Relaxed surfaces of Mg6ZrS8 (Fm-3m)

Miller indices refer to the conventional cell with roughly a = 10.5 Å. A slab's termination, or an adsorbate's site, needn't be the most stable one. Unless it was free, the lattice is the bulk crystal's, which may come from another functional.

A (210) slab (30 Mg, 40 S and 5 Zr atoms), relaxed in r2SCAN with the first 30 atoms held:
75
Lattice="10.4217 0 0 -5.2109 11.6519 0 0 0 25.5438" pbc="T T F"
Mg 2.605 3.496 11.015
S 5.211 3.515 10.977
Mg 7.816 3.496 11.015
S -2.563 9.321 11.015
Zr 0 9.321 11.015
S 2.563 9.321 11.015
S 0 3.477 11.053
S 0 0.038 12.199
Mg 2.605 0 12.18
Mg 7.816 0 12.18
S -2.605 5.826 12.18
Mg 0 5.826 12.18
S 2.605 5.826 12.18
Mg 5.211 5.826 12.18
S 0 11.614 12.161
Zr 0 2.33 13.345
S 2.563 2.33 13.345
S 7.859 2.33 13.345
Mg -2.605 8.156 13.345
S 0 8.175 13.307
Mg 2.605 8.156 13.345
S 5.211 8.137 13.383
S 0 4.623 14.491
Mg 2.605 4.661 14.51
S 5.211 4.699 14.529
Mg 7.816 4.661 14.51
S -2.605 10.487 14.51
Mg 0 10.487 14.51
S 2.605 10.487 14.51
Mg 5.211 10.487 14.51
S 0 2.302 7.286
S 5.211 2.43 7.392
S -2.572 8.28 7.447
S 2.572 8.28 7.447
Mg 0 8.276 7.713
Mg 2.304 2.606 7.75
Mg 8.118 2.606 7.75
Mg 5.211 8.4 7.779
S 5.211 10.654 8.407
S 2.716 4.754 8.689
S 7.706 4.754 8.689
S 0 10.518 8.694
Zr 5.211 4.467 8.773
Mg -2.767 10.367 8.764
Mg 2.767 10.367 8.764
Mg 0 1.203 9.562
Mg 5.211 1.156 9.701
S 5.211 6.892 9.703
Mg -2.615 7.061 9.674
Mg 2.615 7.061 9.674
S 2.627 1.145 9.759
S 7.795 1.145 9.759
S 0 7.029 9.855
S 0 1.191 15.718
S 5.211 1.115 15.76
S -2.634 7.058 15.791
S 2.634 7.058 15.791
Mg 2.563 1.089 15.9
Mg 7.858 1.089 15.9
Zr 5.211 7 15.873
Mg 5.211 3.599 16.696
S 0 9.153 16.73
S 2.657 3.423 16.782
S 7.764 3.423 16.782
Mg 0 3.518 16.808
S 5.211 9.324 16.831
Mg -2.679 9.465 16.776
Mg 2.679 9.465 16.776
Zr 0 11.3 17.712
Mg -2.304 5.591 17.751
Mg 2.304 5.591 17.751
S 5.211 5.719 18.039
S -2.373 11.491 18.222
S 2.373 11.491 18.222
S 0 5.323 18.46

A (311) slab (48 Mg, 64 S and 8 Zr atoms), relaxed in r2SCAN with the first 38 atoms held:
120
Lattice="12.764 0 0 4.2547 14.1111 0 0 0 27.5691" pbc="T T F"
Zr 2.127 3.207 12.213
Mg 8.509 3.207 12.213
Mg 3.191 6.735 12.213
Mg 9.573 6.735 12.213
Zr 4.255 10.263 12.213
Mg 10.637 10.263 12.213
Mg 5.318 13.79 12.213
Mg 11.7 13.79 12.213
S 3.174 0.999 12.986
S 9.556 0.967 13.038
S 4.22 4.469 12.986
S 10.637 4.49 12.999
S 11.683 8.023 13.038
S 5.301 8.054 12.986
S 6.347 11.524 12.986
S 12.764 11.545 12.999
Mg 5.318 2.245 13.785
Mg 11.7 2.245 13.785
Mg 12.764 5.773 13.785
Mg 7.446 9.3 13.785
Mg 13.828 9.3 13.785
Mg 14.891 12.828 13.785
S 1.081 3.523 14.532
S 3.208 10.578 14.532
S 0 0 14.57
S 6.417 0.021 14.583
S 7.463 3.491 14.583
S 2.127 7.056 14.57
S 8.544 7.077 14.583
S 9.59 10.547 14.583
Mg 2.127 1.283 15.356
Zr 8.509 1.283 15.356
Mg 3.191 4.811 15.356
Mg 9.573 4.811 15.356
Mg 4.255 8.338 15.356
Zr 10.637 8.338 15.356
Mg 5.318 11.866 15.356
Mg 11.7 11.866 15.356
S 12.359 0.204 7.642
S 14.671 7.239 7.695
Mg 5.51 5.998 7.918
Mg 11.129 2.034 8.244
S 6.496 3.872 8.21
S 7.478 7.314 8.209
Mg 13.34 9.113 8.21
S 5.349 0.328 8.277
S 12.757 3.766 8.337
S 8.66 10.831 8.272
S 14.976 10.834 8.322
Mg 1.139 1.531 9.034
Mg 1.79 5.251 9.086
Mg 4.051 12.395 9.077
Mg 7.27 1.512 9.21
Mg 3.269 8.723 9.152
Mg 9.491 8.742 9.209
Zr 10.387 12.33 9.178
Zr 8.415 5.235 9.271
S 9.416 2.913 9.69
S 11.668 9.991 9.7
S 3.142 2.978 9.826
S 10.524 6.412 9.757
S 12.625 13.431 9.804
S 4.322 6.401 9.925
S 5.319 9.96 9.854
S 6.327 13.476 9.95
Mg 4.151 0.648 10.517
Mg 7.411 11.284 10.466
Mg 13.838 11.344 10.506
Mg 5.274 4.106 10.618
Mg 11.752 4.241 10.575
Mg 6.374 7.794 10.648
S 6.35 1.963 11.477
S 12.779 1.985 11.451
S 7.43 5.447 11.463
S 13.839 5.47 11.475
S 8.492 8.969 11.477
S 14.929 8.974 11.456
S 9.527 12.497 11.456
S 15.949 12.478 11.473
S 4.287 2.592 16.092
S 10.629 2.592 16.094
S 5.308 6.073 16.12
S 11.689 6.109 16.119
S 6.403 9.593 16.092
S 12.76 9.591 16.098
S 7.497 13.121 16.103
S 13.831 13.211 16.113
Mg 6.38 3.771 16.947
Mg 7.5 7.452 16.926
Mg 11.75 0.392 17.029
Mg 13.831 7.487 17.029
Mg 5.417 0.27 17.052
Mg 8.572 10.934 17.102
S 8.442 5.171 17.635
S 10.686 12.156 17.624
S 7.524 1.656 17.739
S 9.596 8.672 17.72
S 1.146 1.488 17.764
S 3.291 8.596 17.817
S 4.362 12.202 17.8
S 2.22 5.073 17.959
Zr 4.37 6.438 18.316
Mg 3.27 2.72 18.362
Mg 10.6 6.503 18.415
Mg 5.449 9.955 18.358
Zr 6.684 13.452 18.378
Mg 9.918 2.781 18.479
Mg 11.977 10.008 18.492
Mg 12.67 13.446 18.537
S 12.683 7.66 19.233
S 10.559 0.572 19.253
S 4.233 0.677 19.29
S 7.288 11.251 19.298
Mg 15.274 12.347 19.293
S 5.238 4.247 19.361
Mg 13.037 5.317 19.397
S 6.311 7.658 19.362
Mg 7.234 5.476 19.648
S 10.885 4.524 19.887
S 13.245 11.466 19.907
